Relaxed structures from a DFT study of interstitial F at the coincidence interface of RuAl(110) with Ti-terminated TiN(111)

They can include metastable forms and reference structures, such as a clean host or a free molecule. Learned potentials proposed many of the starting structures, and made any amorphous part.

A periodic cell (Al78FN63Ru78Ti84), relaxed in r2SCAN with the first 68 atoms held:
304
Lattice="-2.9827 8.4365 0 -17.8964 -4.2182 0 0.049 0.2962 22.4024" pbc="T T T"
N -12.57 -0.913 18.349
N -15.535 -0.338 18.343
N -14.607 4.693 18.337
N -14.542 -3.151 18.364
N -17.485 -2.55 18.403
N -9.612 -1.518 18.416
N -18.515 0.248 18.357
N -7.617 0.705 18.439
N -10.617 1.309 18.4
N -13.598 1.882 18.378
N -16.556 2.457 18.387
N -19.497 3.048 18.406
N -8.658 3.514 18.415
N -11.647 4.104 18.364
N -3.623 5.074 18.389
N -6.622 5.694 18.447
N -4.571 7.875 18.431
N -4.587 0.071 18.464
N -2.596 2.283 18.455
N -5.631 2.909 18.454
N -9.627 6.313 18.472
Ti -12.896 -2.577 19.523
Ti -15.791 -1.997 19.533
Ti -11.995 2.434 19.497
Ti -0.883 2.808 19.515
Ti -14.958 3.036 19.514
Ti -12.997 5.222 19.54
Ti -4.922 6.165 19.546
Ti -7.98 -0.923 19.558
Ti -10.929 -0.317 19.562
Ti -13.887 0.222 19.587
Ti -2.849 0.608 19.623
Ti -16.855 0.752 19.596
Ti -5.904 1.201 19.615
Ti -8.972 1.828 19.593
Ti -3.946 3.429 19.582
Ti -17.883 3.623 19.553
Ti -7.011 4.033 19.61
Ti -10.038 4.619 19.611
Ti -1.94 5.539 19.564
Ti -7.95 6.827 19.589
Ti -2.895 8.449 19.572
Ru -15.34 4.634 21.64
Ru -18.453 4.808 21.649
Ru -12.335 0.42 21.672
Ru -9.36 0.365 21.673
Ru -15.378 0.53 21.69
Ru -18.414 0.641 21.697
Ru -0.652 0.641 21.748
Ru -12.19 4.625 21.726
Ru -3.452 4.836 21.716
Ru -6.486 0.363 21.788
Ru -9.165 4.659 21.817
Ru -6.302 4.822 21.774
Al -10.859 -1.746 21.929
Al -13.932 -1.593 21.899
Al -17.003 -1.483 21.92
Ru -3.638 0.549 21.852
Al -13.752 2.548 21.922
Al -10.732 2.527 21.921
Al -16.845 2.63 21.941
Al -7.798 2.546 21.99
Al -4.996 2.647 22.024
Al -2.088 2.718 21.974
Al -19.919 2.755 21.967
Al -10.791 6.669 22.092
Al -4.99 6.977 22.1
Al -7.888 6.814 22.215
Al -16.95 -3.943 1.528
Ru -15.443 -1.87 1.53
Ru -12.42 -1.927 1.524
Al -13.902 0.195 1.486
Al -10.904 0.164 1.507
Al -16.93 0.255 1.499
Ru -15.393 2.318 1.537
Al -16.914 4.443 1.485
Al -13.884 4.388 1.501
Al -2.03 4.494 1.536
Ru -9.426 -1.953 1.599
Ru -18.441 -1.83 1.583
Al -7.956 0.184 1.599
Al -2.044 0.278 1.619
Ru -12.381 2.28 1.553
Ru -9.413 2.287 1.597
Ru -6.462 2.321 1.643
Ru -18.422 2.373 1.554
Ru -3.51 2.366 1.629
Al -10.884 4.373 1.594
Al -4.965 4.463 1.617
Ru -3.506 6.611 1.633
Al -5.014 0.228 1.675
Al -7.901 4.414 1.659
Ru -9.44 6.503 1.731
Ru -6.46 6.577 1.735
Al -13.913 -1.888 3.639
Ru -18.411 0.244 3.628
Ru -15.41 0.225 3.594
Ru -12.411 0.211 3.61
Al -16.906 2.341 3.649
Ru -15.404 4.435 3.612
Ru -18.397 4.458 3.626
Al -16.911 -1.872 3.67
Al -10.929 -1.897 3.68
Ru -9.437 0.21 3.673
Ru -6.476 0.223 3.742
Ru -3.489 0.244 3.748
Ru -0.504 0.251 3.685
Al -13.907 2.324 3.652
Al -10.919 2.322 3.703
Al -19.886 2.356 3.71
Al -2.005 2.351 3.733
Ru -12.423 4.422 3.662
Ru -9.442 4.431 3.724
Ru -6.453 4.451 3.742
Ru -3.482 4.466 3.697
Al -7.952 2.332 3.757
Al -4.978 2.345 3.773
Al -10.952 6.542 3.776
Al -7.956 6.559 3.828
Al -4.962 6.571 3.798
Ru -15.394 -1.891 5.749
Al -16.896 0.223 5.675
Al -13.914 0.232 5.669
Al -10.922 0.245 5.731
Ru -15.415 2.34 5.75
Al -16.889 4.446 5.722
Al -13.922 4.457 5.746
Ru -18.38 -1.889 5.805
Ru -12.414 -1.87 5.761
Ru -9.453 -1.86 5.836
Al -7.96 0.25 5.83
Al -1.97 0.232 5.829
Ru -18.382 2.328 5.784
Ru -12.434 2.357 5.776
Ru -9.452 2.362 5.844
Al -19.871 4.443 5.766
Al -1.985 4.443 5.769
Al -10.954 4.465 5.803
Al -7.979 4.465 5.828
Al -4.957 4.452 5.834
Ru -3.46 6.55 5.846
Al -4.98 0.245 5.857
Ru -3.474 2.338 5.869
Ru -6.471 2.357 5.885
Ru -9.464 6.579 5.891
Ru -6.463 6.567 5.89
Al -13.869 -1.874 7.83
Ru -18.34 0.178 7.823
Ru -15.407 0.212 7.759
Ru -12.43 0.283 7.777
Al -13.971 2.372 7.844
Al -16.837 -1.931 7.871
Al -10.936 -1.835 7.911
Ru -0.445 0.193 7.923
Ru -9.466 0.298 7.913
Al -19.827 2.308 7.926
Al -16.902 2.329 7.876
Al -10.99 2.411 7.915
Ru -18.35 4.428 7.863
Ru -3.445 4.43 7.945
Ru -15.409 4.464 7.863
Ru -12.461 4.498 7.91
Ru -6.505 4.468 7.919
Ru -3.461 0.224 7.964
Ru -6.469 0.278 7.987
Al -4.958 2.344 8.003
Al -1.937 2.291 7.951
Al -7.994 2.389 8.006
Ru -9.493 4.505 7.952
Al -4.956 6.546 7.964
Al -10.968 6.622 8.001
Al -7.975 6.594 8.011
Al -13.937 0.27 9.694
Al -16.824 0.11 9.791
Al -11.031 0.412 9.829
Al -1.82 4.292 9.852
Al -19.703 4.396 9.931
Al -16.83 4.435 9.885
Al -5.039 4.428 9.857
Al -14.031 4.53 9.923
Al -4.908 0.242 10.019
Al -1.885 0.194 9.977
Al -7.98 0.383 9.99
Al -11.094 4.548 9.99
Al -8.07 4.531 9.983
Ru -3.416 6.638 10.05
Ru -18.168 -1.982 10.148
Ru -15.197 -1.9 10.059
Ru -12.355 -1.719 10.132
Ru -15.535 2.263 10.132
Ru -12.665 2.418 10.096
Ru -9.48 -1.729 10.243
Ru -18.398 2.22 10.195
Ru -9.631 2.455 10.189
Ru -6.432 6.541 10.216
Ru -9.484 6.659 10.24
Ru -3.37 2.297 10.258
Ru -6.483 2.447 10.278
F -3.678 5.119 11.556
Ti -12.947 -2.584 12.298
Ti -16.006 -1.991 12.29
Ti -7.938 -1.068 12.35
Ti -13.885 0.223 12.322
Ti -11.8 2.432 12.305
Ti -1.059 2.82 12.337
Ti -14.822 3.021 12.303
Ti -17.878 3.638 12.334
Ti -12.866 5.222 12.324
Ti -5.065 6.376 12.336
Ti -7.976 6.828 12.333
Ti -10.882 -0.465 12.356
Ti -3.067 0.6 12.404
Ti -16.916 0.877 12.362
Ti -5.984 1.174 12.396
Ti -19.802 1.526 12.352
Ti -8.848 1.824 12.379
Ti -3.983 3.294 12.408
Ti -6.89 4.006 12.412
Ti -9.846 4.615 12.421
Ti -3.057 8.462 12.389
N -12.213 0.738 13.442
N -11.238 -2.091 13.478
N -14.266 -1.454 13.451
N -17.264 -0.827 13.483
N -9.249 0.129 13.503
N -1.367 1.159 13.516
N -15.214 1.356 13.464
N -18.194 1.979 13.533
N -13.18 3.537 13.499
N -2.35 3.991 13.524
N -16.2 4.144 13.462
N -5.293 4.593 13.537
N -19.237 4.77 13.458
N -8.248 5.168 13.542
N -11.224 5.741 13.517
N -3.32 6.798 13.54
N -6.297 -0.483 13.574
N -4.331 1.719 13.586
N -7.241 2.351 13.585
N -10.195 2.945 13.551
N -6.323 7.384 13.588
Ti -14.584 -3.135 14.646
Ti -17.561 -2.527 14.68
Ti -9.577 -1.551 14.703
Ti -12.575 -0.934 14.673
Ti -15.569 -0.325 14.668
Ti -18.559 0.285 14.714
Ti -7.624 0.667 14.749
Ti -10.575 1.27 14.693
Ti -13.539 1.859 14.656
Ti -2.634 2.273 14.744
Ti -16.536 2.483 14.673
Ti -19.521 3.112 14.704
Ti -11.57 4.088 14.726
Ti -14.568 4.696 14.676
Ti -3.644 5.127 14.727
Ti -6.635 5.699 14.745
Ti -9.584 6.286 14.736
Ti -4.64 0.076 14.776
Ti -5.623 2.873 14.783
Ti -8.581 3.492 14.766
Ti -4.626 7.93 14.765
N -12.906 -2.608 15.909
N -15.883 -2.007 15.92
N -10.923 -0.394 15.936
N -13.903 0.204 15.909
N -16.878 0.803 15.927
N -11.914 2.411 15.935
N -14.893 3.011 15.915
N -17.871 3.624 15.932
N -12.911 5.232 15.938
N -7.939 -0.995 15.983
N -2.973 0.613 16.003
N -5.958 1.216 16.017
N -8.933 1.815 15.982
N -0.975 2.818 15.956
N -3.966 3.423 15.986
N -6.947 4.036 16.004
N -9.93 4.637 15.984
N -1.969 5.635 15.954
N -4.958 6.244 15.988
N -7.944 6.838 16.016
N -2.961 8.446 15.958
Ti -14.213 -1.467 17.146
Ti -11.242 -2.059 17.171
Ti -17.204 -0.878 17.167
Ti -6.283 -0.453 17.242
Ti -9.283 0.161 17.217
Ti -12.262 0.758 17.183
Ti -1.289 1.138 17.225
Ti -15.223 1.344 17.189
Ti -18.197 1.921 17.196
Ti -7.275 2.356 17.244
Ti -10.275 2.96 17.191
Ti -13.266 3.556 17.151
Ti -2.315 3.941 17.21
Ti -16.23 4.16 17.157
Ti -5.303 4.563 17.241
Ti -19.194 4.755 17.192
Ti -11.27 5.78 17.225
Ti -3.268 6.752 17.215
Ti -6.265 7.374 17.248
Ti -4.269 1.752 17.275
Ti -8.298 5.188 17.262

A periodic cell (Al78FN63Ru78Ti84), relaxed in r2SCAN with the first 68 atoms held:
304
Lattice="-2.9827 8.4365 0 -17.8964 -4.2182 0 0.049 0.2962 22.4024" pbc="T T T"
N -12.57 -0.913 18.349
N -15.535 -0.338 18.343
N -14.607 4.693 18.337
N -14.542 -3.151 18.364
N -17.485 -2.55 18.403
N -9.612 -1.518 18.416
N -18.515 0.248 18.357
N -7.617 0.705 18.439
N -10.617 1.309 18.4
N -13.598 1.882 18.378
N -16.556 2.457 18.387
N -19.497 3.048 18.406
N -8.658 3.514 18.415
N -11.647 4.104 18.364
N -3.623 5.074 18.389
N -6.622 5.694 18.447
N -4.571 7.875 18.431
N -4.587 0.071 18.464
N -2.596 2.283 18.455
N -5.631 2.909 18.454
N -9.627 6.313 18.472
Ti -12.896 -2.577 19.523
Ti -15.791 -1.997 19.533
Ti -11.995 2.434 19.497
Ti -0.883 2.808 19.515
Ti -14.958 3.036 19.514
Ti -12.997 5.222 19.54
Ti -4.922 6.165 19.546
Ti -7.98 -0.923 19.558
Ti -10.929 -0.317 19.562
Ti -13.887 0.222 19.587
Ti -2.849 0.608 19.623
Ti -16.855 0.752 19.596
Ti -5.904 1.201 19.615
Ti -8.972 1.828 19.593
Ti -3.946 3.429 19.582
Ti -17.883 3.623 19.553
Ti -7.011 4.033 19.61
Ti -10.038 4.619 19.611
Ti -1.94 5.539 19.564
Ti -7.95 6.827 19.589
Ti -2.895 8.449 19.572
Ru -15.34 4.634 21.64
Ru -18.453 4.808 21.649
Ru -12.335 0.42 21.672
Ru -9.36 0.365 21.673
Ru -15.378 0.53 21.69
Ru -18.414 0.641 21.697
Ru -0.652 0.641 21.748
Ru -12.19 4.625 21.726
Ru -3.452 4.836 21.716
Ru -6.486 0.363 21.788
Ru -9.165 4.659 21.817
Ru -6.302 4.822 21.774
Al -10.859 -1.746 21.929
Al -13.932 -1.593 21.899
Al -17.003 -1.483 21.92
Ru -3.638 0.549 21.852
Al -13.752 2.548 21.922
Al -10.732 2.527 21.921
Al -16.845 2.63 21.941
Al -7.798 2.546 21.99
Al -4.996 2.647 22.024
Al -2.088 2.718 21.974
Al -19.919 2.755 21.967
Al -10.791 6.669 22.092
Al -4.99 6.977 22.1
Al -7.888 6.814 22.215
Al -16.95 -3.942 1.531
Ru -15.444 -1.868 1.532
Ru -12.42 -1.924 1.525
Al -13.906 0.197 1.489
Al -10.904 0.167 1.507
Al -16.933 0.256 1.503
Ru -15.395 2.32 1.537
Al -16.915 4.445 1.486
Al -13.885 4.39 1.503
Al -2.026 4.494 1.539
Ru -9.426 -1.95 1.601
Ru -18.44 -1.83 1.584
Al -7.953 0.185 1.598
Al -2.04 0.279 1.619
Ru -12.382 2.283 1.552
Ru -9.411 2.29 1.596
Ru -6.459 2.324 1.641
Ru -18.423 2.373 1.557
Ru -3.506 2.367 1.629
Al -10.882 4.376 1.597
Al -4.963 4.463 1.618
Ru -3.504 6.611 1.636
Al -5.011 0.23 1.673
Al -7.897 4.416 1.66
Ru -9.438 6.506 1.733
Ru -6.457 6.579 1.737
Al -13.918 -1.882 3.641
Ru -18.411 0.244 3.641
Ru -15.419 0.229 3.599
Ru -12.413 0.216 3.61
Ru -15.409 4.439 3.615
Ru -18.397 4.46 3.63
Al -16.913 -1.87 3.675
Al -10.932 -1.893 3.681
Ru -9.435 0.215 3.669
Ru -6.468 0.224 3.738
Ru -3.482 0.243 3.746
Ru -0.501 0.251 3.689
Al -16.914 2.343 3.652
Al -13.912 2.329 3.651
Al -10.918 2.327 3.698
Al -19.885 2.357 3.717
Al -2 2.351 3.735
Ru -12.423 4.429 3.662
Ru -9.434 4.434 3.728
Ru -6.447 4.453 3.747
Ru -3.477 4.466 3.702
Al -7.944 2.334 3.754
Al -4.967 2.346 3.769
Al -10.948 6.545 3.778
Al -7.947 6.558 3.832
Al -4.954 6.571 3.803
Al -16.91 0.225 5.701
Al -13.93 0.242 5.661
Al -10.918 0.255 5.728
Ru -15.427 2.347 5.748
Al -16.898 4.453 5.731
Al -13.928 4.467 5.744
Ru -18.382 -1.892 5.815
Ru -15.401 -1.883 5.756
Ru -12.421 -1.86 5.763
Ru -9.451 -1.85 5.834
Al -1.969 0.228 5.829
Al -7.953 0.256 5.818
Ru -18.389 2.33 5.798
Ru -12.435 2.368 5.766
Ru -9.445 2.371 5.833
Al -19.866 4.445 5.768
Al -1.98 4.439 5.784
Al -10.944 4.477 5.805
Al -7.958 4.468 5.848
Al -4.947 4.452 5.839
Al -4.957 0.242 5.853
Ru -3.465 2.336 5.872
Ru -6.45 2.357 5.876
Ru -9.452 6.581 5.893
Ru -6.446 6.564 5.899
Ru -3.453 6.551 5.863
Al -13.881 -1.872 7.837
Ru -15.411 0.219 7.773
Ru -12.453 0.293 7.752
Al -13.983 2.385 7.822
Al -16.844 -1.919 7.886
Al -10.938 -1.82 7.908
Ru -18.365 0.181 7.867
Ru -0.443 0.188 7.923
Ru -9.45 0.319 7.907
Al -16.911 2.332 7.882
Al -11 2.422 7.892
Ru -18.365 4.43 7.878
Ru -3.441 4.418 7.947
Ru -15.412 4.477 7.869
Ru -12.463 4.515 7.902
Ru -3.436 0.224 7.973
Ru -6.447 0.276 7.961
Al -19.842 2.3 7.966
Al -4.945 2.347 8.014
Al -1.933 2.296 7.976
Al -7.945 2.405 7.971
Ru -9.472 4.511 7.955
Ru -6.452 4.479 7.952
Al -4.927 6.541 8.002
Al -10.959 6.628 7.992
Al -7.952 6.595 8.007
Al -13.927 0.291 9.706
Al -11.054 0.371 9.726
Al -16.834 0.112 9.805
Al -1.901 4.322 9.945
Al -19.739 4.369 9.941
Al -16.845 4.437 9.889
Al -14.05 4.582 9.928
Al -1.83 0.135 9.993
Al -4.902 0.236 10.009
Al -7.916 0.377 9.96
Ru -9.513 2.565 10.044
Al -4.966 4.454 9.966
Al -11.097 4.58 9.983
Al -8.017 4.576 9.972
Ru -15.204 -1.891 10.068
Ru -15.537 2.267 10.132
Ru -12.708 2.493 10.072
Ru -18.183 -1.987 10.161
Ru -12.367 -1.693 10.157
Ru -9.463 -1.71 10.242
Ru -18.378 2.246 10.198
Ru -3.406 6.44 10.218
Ru -6.43 6.558 10.22
Ru -9.472 6.659 10.225
Ru -3.364 2.268 10.264
Ru -6.465 2.458 10.27
F -10.513 1.162 11.462
Ti -12.975 -2.607 12.314
Ti -16.016 -1.997 12.294
Ti -7.943 -1.061 12.342
Ti -13.898 0.21 12.339
Ti -11.905 2.484 12.321
Ti -1.054 2.818 12.342
Ti -14.843 3.011 12.302
Ti -17.898 3.618 12.329
Ti -12.867 5.208 12.33
Ti -4.98 6.308 12.321
Ti -7.951 6.837 12.322
Ti -10.921 -0.597 12.381
Ti -3.063 0.612 12.382
Ti -16.927 0.877 12.366
Ti -5.95 1.185 12.387
Ti -8.754 1.846 12.361
Ti -3.955 3.428 12.361
Ti -6.875 4.027 12.394
Ti -9.843 4.61 12.411
Ti -2.004 5.729 12.355
Ti -3.058 8.46 12.401
N -12.219 0.729 13.45
N -11.254 -2.143 13.514
N -14.279 -1.469 13.464
N -17.274 -0.828 13.486
N -9.247 0.129 13.508
N -1.372 1.165 13.513
N -15.23 1.351 13.471
N -18.22 1.973 13.526
N -10.204 2.926 13.511
N -13.208 3.535 13.516
N -2.344 4.004 13.51
N -16.219 4.128 13.473
N -5.281 4.597 13.526
N -19.246 4.764 13.463
N -8.24 5.172 13.529
N -11.221 5.736 13.512
N -6.283 -0.472 13.563
N -4.313 1.766 13.55
N -7.217 2.362 13.578
N -3.324 6.802 13.56
N -6.303 7.391 13.572
Ti -14.6 -3.145 14.651
Ti -17.569 -2.528 14.689
Ti -9.567 -1.566 14.718
Ti -12.588 -0.953 14.694
Ti -15.582 -0.332 14.67
Ti -18.575 0.292 14.702
Ti -10.576 1.265 14.684
Ti -13.563 1.847 14.676
Ti -2.646 2.294 14.722
Ti -16.543 2.479 14.681
Ti -19.529 3.108 14.708
Ti -11.564 4.088 14.738
Ti -14.566 4.681 14.681
Ti -3.643 5.13 14.72
Ti -6.617 5.709 14.726
Ti -9.578 6.291 14.721
Ti -4.633 7.928 14.748
Ti -4.637 0.081 14.772
Ti -7.605 0.668 14.751
Ti -5.614 2.89 14.752
Ti -8.577 3.492 14.759
N -12.916 -2.617 15.92
N -15.889 -2.01 15.926
N -10.923 -0.398 15.936
N -13.908 0.199 15.914
N -16.886 0.8 15.93
N -11.914 2.407 15.933
N -14.904 2.998 15.926
N -17.879 3.618 15.935
N -12.911 5.226 15.944
N -7.933 -0.993 15.977
N -2.972 0.621 15.994
N -5.948 1.222 16.007
N -8.929 1.817 15.972
N -0.98 2.819 15.957
N -3.965 3.429 15.984
N -6.946 4.041 15.997
N -9.925 4.636 15.976
N -1.973 5.633 15.959
N -4.96 6.246 15.988
N -7.937 6.846 16.003
N -2.966 8.448 15.962
Ti -14.217 -1.466 17.145
Ti -11.243 -2.06 17.174
Ti -17.209 -0.878 17.169
Ti -6.282 -0.453 17.239
Ti -9.284 0.165 17.212
Ti -12.258 0.758 17.183
Ti -1.294 1.139 17.228
Ti -15.223 1.339 17.194
Ti -18.199 1.92 17.2
Ti -7.271 2.356 17.238
Ti -10.272 2.959 17.19
Ti -13.265 3.554 17.151
Ti -2.314 3.94 17.21
Ti -16.233 4.159 17.158
Ti -5.304 4.563 17.238
Ti -19.196 4.755 17.196
Ti -11.267 5.777 17.219
Ti -3.272 6.753 17.213
Ti -6.266 7.375 17.247
Ti -4.269 1.753 17.271
Ti -8.297 5.189 17.254

A periodic cell (Al78FN63Ru78Ti84), relaxed in r2SCAN with the first 68 atoms held:
304
Lattice="-2.9827 8.4365 0 -17.8964 -4.2182 0 0.049 0.2962 22.4024" pbc="T T T"
N -12.57 -0.913 18.349
N -15.535 -0.338 18.343
N -14.607 4.693 18.337
N -14.542 -3.151 18.364
N -17.485 -2.55 18.403
N -9.612 -1.518 18.416
N -18.515 0.248 18.357
N -7.617 0.705 18.439
N -10.617 1.309 18.4
N -13.598 1.882 18.378
N -16.556 2.457 18.387
N -19.497 3.048 18.406
N -8.658 3.514 18.415
N -11.647 4.104 18.364
N -3.623 5.074 18.389
N -6.622 5.694 18.447
N -4.571 7.875 18.431
N -4.587 0.071 18.464
N -2.596 2.283 18.455
N -5.631 2.909 18.454
N -9.627 6.313 18.472
Ti -12.896 -2.577 19.523
Ti -15.791 -1.997 19.533
Ti -11.995 2.434 19.497
Ti -0.883 2.808 19.515
Ti -14.958 3.036 19.514
Ti -12.997 5.222 19.54
Ti -4.922 6.165 19.546
Ti -7.98 -0.923 19.558
Ti -10.929 -0.317 19.562
Ti -13.887 0.222 19.587
Ti -2.849 0.608 19.623
Ti -16.855 0.752 19.596
Ti -5.904 1.201 19.615
Ti -8.972 1.828 19.593
Ti -3.946 3.429 19.582
Ti -17.883 3.623 19.553
Ti -7.011 4.033 19.61
Ti -10.038 4.619 19.611
Ti -1.94 5.539 19.564
Ti -7.95 6.827 19.589
Ti -2.895 8.449 19.572
Ru -15.34 4.634 21.64
Ru -18.453 4.808 21.649
Ru -12.335 0.42 21.672
Ru -9.36 0.365 21.673
Ru -15.378 0.53 21.69
Ru -18.414 0.641 21.697
Ru -0.652 0.641 21.748
Ru -12.19 4.625 21.726
Ru -3.452 4.836 21.716
Ru -6.486 0.363 21.788
Ru -9.165 4.659 21.817
Ru -6.302 4.822 21.774
Al -10.859 -1.746 21.929
Al -13.932 -1.593 21.899
Al -17.003 -1.483 21.92
Ru -3.638 0.549 21.852
Al -13.752 2.548 21.922
Al -10.732 2.527 21.921
Al -16.845 2.63 21.941
Al -7.798 2.546 21.99
Al -4.996 2.647 22.024
Al -2.088 2.718 21.974
Al -19.919 2.755 21.967
Al -10.791 6.669 22.092
Al -4.99 6.977 22.1
Al -7.888 6.814 22.215
Al -16.95 -3.964 1.532
Ru -12.422 -1.951 1.523
Ru -15.444 -1.894 1.532
Al -10.903 0.142 1.503
Al -16.932 0.234 1.504
Al -13.906 0.174 1.488
Ru -15.396 2.293 1.538
Al -16.914 4.422 1.485
Al -13.886 4.366 1.498
Al -2.026 4.473 1.542
Ru -9.425 -1.978 1.598
Ru -18.439 -1.854 1.586
Al -7.951 0.161 1.595
Al -2.039 0.256 1.623
Ru -18.422 2.349 1.559
Ru -12.381 2.256 1.551
Ru -9.409 2.263 1.595
Ru -6.456 2.297 1.641
Ru -3.504 2.342 1.631
Al -10.879 4.351 1.59
Al -4.957 4.441 1.616
Ru -3.503 6.587 1.636
Al -5.008 0.207 1.672
Al -7.894 4.392 1.655
Ru -9.435 6.479 1.73
Ru -6.454 6.553 1.736
Al -13.919 -1.932 3.64
Ru -18.411 0.199 3.645
Ru -15.418 0.181 3.601
Ru -12.413 0.166 3.604
Ru -18.397 4.413 3.63
Ru -15.407 4.391 3.613
Al -16.913 -1.917 3.678
Al -10.929 -1.943 3.674
Ru -9.433 0.166 3.662
Ru -6.462 0.179 3.735
Ru -3.482 0.201 3.749
Ru -0.5 0.208 3.693
Al -19.885 2.312 3.722
Al -16.911 2.295 3.656
Al -13.911 2.277 3.651
Al -10.916 2.277 3.696
Al -2 2.308 3.741
Ru -12.422 4.376 3.652
Ru -9.43 4.386 3.718
Ru -6.439 4.409 3.738
Ru -3.475 4.423 3.707
Al -7.941 2.287 3.752
Al -4.966 2.302 3.772
Al -10.943 6.496 3.77
Al -7.943 6.512 3.827
Al -4.953 6.528 3.806
Al -16.91 0.157 5.704
Al -13.921 0.166 5.665
Al -10.92 0.179 5.712
Al -16.896 4.378 5.728
Al -13.921 4.387 5.737
Ru -18.381 -1.955 5.821
Ru -15.4 -1.956 5.758
Ru -12.417 -1.942 5.752
Ru -9.446 -1.928 5.819
Al -7.943 0.187 5.804
Al -1.97 0.17 5.834
Ru -18.386 2.262 5.804
Ru -15.422 2.27 5.752
Ru -12.432 2.285 5.766
Ru -9.44 2.303 5.83
Al -19.864 4.379 5.773
Al -10.952 4.398 5.782
Al -7.935 4.403 5.816
Al -4.955 4.395 5.846
Al -1.978 4.377 5.794
Al -4.963 0.181 5.86
Ru -6.451 2.294 5.879
Ru -3.468 2.278 5.877
Ru -9.446 6.513 5.883
Ru -6.447 6.51 5.899
Ru -3.453 6.49 5.867
Al -13.873 -1.978 7.832
Ru -15.41 0.115 7.772
Ru -12.429 0.174 7.751
Al -13.975 2.272 7.832
Al -16.846 -2.014 7.896
Al -10.928 -1.929 7.885
Ru -18.357 0.101 7.882
Ru -0.445 0.108 7.928
Ru -9.443 0.221 7.861
Al -16.895 2.236 7.895
Al -10.984 2.317 7.892
Ru -18.359 4.334 7.881
Ru -3.448 4.349 7.949
Ru -15.407 4.373 7.856
Ru -12.457 4.4 7.896
Ru -9.446 4.426 7.887
Ru -6.456 0.204 7.973
Ru -3.441 0.158 7.978
Al -19.839 2.214 7.972
Al -1.935 2.224 7.98
Al -7.96 2.315 7.982
Al -4.956 2.278 8.02
Ru -6.473 4.406 7.96
Al -10.956 6.549 7.97
Al -7.956 6.529 8.016
Al -4.94 6.466 8.004
Al -13.933 0.105 9.689
Al -16.82 -0.006 9.837
Al -10.997 0.27 9.771
Al -10.968 4.502 9.807
Al -19.735 4.258 9.948
Al -16.805 4.321 9.894
Al -1.905 4.254 9.947
Al -13.995 4.396 9.893
Al -1.844 0.049 9.998
Al -4.908 0.178 10.018
Al -7.97 0.302 9.965
Al -8.078 4.449 9.979
Al -4.991 4.383 9.968
Ru -15.199 -2.033 10.074
Ru -12.332 -1.857 10.114
Ru -12.661 2.18 10.061
Ru -9.588 2.318 10.12
Ru -18.199 -2.091 10.177
Ru -9.495 -1.78 10.198
Ru -18.353 2.144 10.193
Ru -15.497 2.152 10.153
Ru -3.412 6.361 10.217
Ru -6.452 6.482 10.224
Ru -9.487 6.589 10.239
Ru -3.374 2.214 10.266
Ru -6.487 2.374 10.27
F -11.506 4.217 11.563
Ti -12.999 -2.562 12.309
Ti -16.022 -1.981 12.292
Ti -13.932 0.25 12.318
Ti -11.831 2.342 12.292
Ti -1.041 2.832 12.344
Ti -14.84 3.047 12.311
Ti -17.915 3.644 12.339
Ti -2.003 5.743 12.34
Ti -4.979 6.303 12.319
Ti -7.94 6.845 12.334
Ti -7.933 -1.063 12.363
Ti -10.895 -0.404 12.355
Ti -3.057 0.618 12.377
Ti -16.925 0.909 12.369
Ti -5.947 1.199 12.394
Ti -8.835 1.848 12.363
Ti -3.947 3.432 12.36
Ti -6.878 4.021 12.404
Ti -9.737 4.629 12.433
Ti -12.999 5.364 12.353
Ti -3.065 8.474 12.401
N -16.273 -3.651 13.467
N -11.3 -2.028 13.505
N -14.292 -1.43 13.461
N -17.275 -0.806 13.488
N -9.247 0.155 13.498
N -12.248 0.742 13.462
N -1.371 1.175 13.515
N -15.23 1.379 13.476
N -18.224 1.992 13.529
N -10.205 2.965 13.539
N -13.181 3.567 13.484
N -2.339 4.014 13.506
N -16.23 4.167 13.46
N -5.275 4.599 13.528
N -11.225 5.765 13.537
N -6.281 -0.464 13.566
N -4.306 1.773 13.551
N -7.222 2.365 13.579
N -8.2 5.195 13.565
N -3.326 6.813 13.559
N -6.295 7.397 13.575
Ti -14.605 -3.124 14.651
Ti -17.569 -2.511 14.689
Ti -9.592 -1.509 14.724
Ti -12.578 -0.913 14.671
Ti -15.586 -0.309 14.674
Ti -18.573 0.311 14.703
Ti -7.614 0.686 14.737
Ti -10.568 1.293 14.699
Ti -13.567 1.883 14.67
Ti -2.644 2.3 14.723
Ti -16.544 2.507 14.677
Ti -19.533 3.122 14.71
Ti -11.581 4.111 14.72
Ti -14.592 4.721 14.683
Ti -3.635 5.137 14.717
Ti -6.612 5.712 14.73
Ti -9.571 6.312 14.747
Ti -4.64 0.09 14.772
Ti -5.601 2.897 14.762
Ti -8.568 3.505 14.775
Ti -4.633 7.936 14.752
N -12.921 -2.595 15.917
N -15.891 -1.996 15.927
N -10.931 -0.377 15.942
N -13.916 0.22 15.916
N -16.887 0.816 15.931
N -11.919 2.424 15.931
N -14.9 3.025 15.916
N -17.881 3.631 15.935
N -12.918 5.247 15.936
N -7.934 -0.983 15.979
N -2.971 0.627 15.995
N -5.947 1.227 16.007
N -8.931 1.826 15.978
N -0.98 2.828 15.956
N -3.962 3.434 15.984
N -6.939 4.044 16.003
N -9.926 4.646 15.981
N -1.973 5.642 15.959
N -4.951 6.253 15.991
N -7.929 6.855 16.011
N -2.967 8.456 15.963
Ti -14.218 -1.46 17.148
Ti -13.266 3.562 17.149
Ti -11.245 -2.055 17.173
Ti -17.208 -0.874 17.17
Ti -6.283 -0.447 17.242
Ti -9.282 0.168 17.21
Ti -12.264 0.763 17.182
Ti -1.291 1.141 17.23
Ti -15.225 1.351 17.191
Ti -18.199 1.924 17.199
Ti -7.273 2.358 17.238
Ti -10.276 2.968 17.191
Ti -2.314 3.942 17.208
Ti -16.232 4.162 17.155
Ti -5.303 4.566 17.24
Ti -19.196 4.762 17.195
Ti -11.269 5.781 17.224
Ti -3.27 6.756 17.215
Ti -6.265 7.38 17.249
Ti -4.267 1.755 17.273
Ti -8.295 5.195 17.26
